Relaxed crystal structures

MgGa2SiAs4 (I-42m), relaxed in HSE06:
{"group": "I-42m", "cell": {"a": 5.779, "c": 11.113}, "sites": [["Mg", "2a", 0, 0, 0], ["Ga", "4d", 0, 0.5, 0.25], ["Si", "2b", 0, 0, 0.5], ["As", "8i", 0.2336, 0.2336, 0.3753]]}

MgGa2SiP4 (I-42m), relaxed in HSE06:
{"group": "I-42m", "cell": {"a": 5.566, "c": 10.652}, "sites": [["Mg", "2a", 0, 0, 0], ["Ga", "4d", 0, 0.5, 0.25], ["Si", "2b", 0, 0, 0.5], ["P", "8i", 0.2307, 0.2307, 0.3751]]}

MgGa2GeP4 (I-42m), relaxed in HSE06:
{"group": "I-42m", "cell": {"a": 5.587, "c": 10.862}, "sites": [["Mg", "2a", 0, 0, 0], ["Ga", "4d", 0, 0.5, 0.25], ["Ge", "2b", 0, 0, 0.5], ["P", "8i", 0.2366, 0.2366, 0.3723]]}

CuGaGe2P4 (I-42m), relaxed in HSE06:
{"group": "I-42m", "cell": {"a": 5.358, "c": 10.843}, "sites": [["Cu", "2a", 0, 0, 0], ["Ge", "4d", 0, 0.5, 0.25], ["Ga", "2b", 0, 0, 0.5], ["P", "8i", 0.257, 0.257, 0.3787]]}

LiGaSi2As4 (I-42m), relaxed in HSE06:
{"group": "I-42m", "cell": {"a": 5.481, "c": 11.423}, "sites": [["Li", "2a", 0, 0, 0], ["Si", "4d", 0, 0.5, 0.25], ["Ga", "2b", 0, 0, 0.5], ["As", "8i", 0.2548, 0.2548, 0.3725]]}

Li2LaGaS4 (I-42m), relaxed in HSE06:
{"group": "I-42m", "cell": {"a": 6.544, "c": 7.43}, "sites": [["La", "2a", 0, 0, 0], ["Li", "4d", 0, 0.5, 0.25], ["Ga", "2b", 0, 0, 0.5], ["S", "8i", 0.2027, 0.2027, 0.3277]]}

Li2LaGaSe4 (I-42m), relaxed in HSE06:
{"group": "I-42m", "cell": {"a": 6.905, "c": 7.671}, "sites": [["La", "2a", 0, 0, 0], ["Li", "4d", 0, 0.5, 0.25], ["Ga", "2b", 0, 0, 0.5], ["Se", "8i", 0.2031, 0.2031, 0.3241]]}

CuGaSi2As4 (Pc), relaxed in HSE06:
{"group": "Pn", "cell": {"a": 7.831, "b": 6.718, "c": 6.44, "beta": 90.06}, "sites": [["Si", "2a", 0.25, 0.3223, 0], ["Cu", "2a", 0.7519, 0.3385, 0.0052], ["Si", "2a", 0.0027, 0.8296, 0.0006], ["Ga", "2a", 0.4996, 0.839, 0.0016], ["As", "2a", 0.2573, 0.3314, 0.37], ["As", "2a", 0.7448, 0.3454, 0.3744], ["As", "2a", 0.003, 0.8183, 0.3707], ["As", "2a", 0.4986, 0.8365, 0.3862]]}
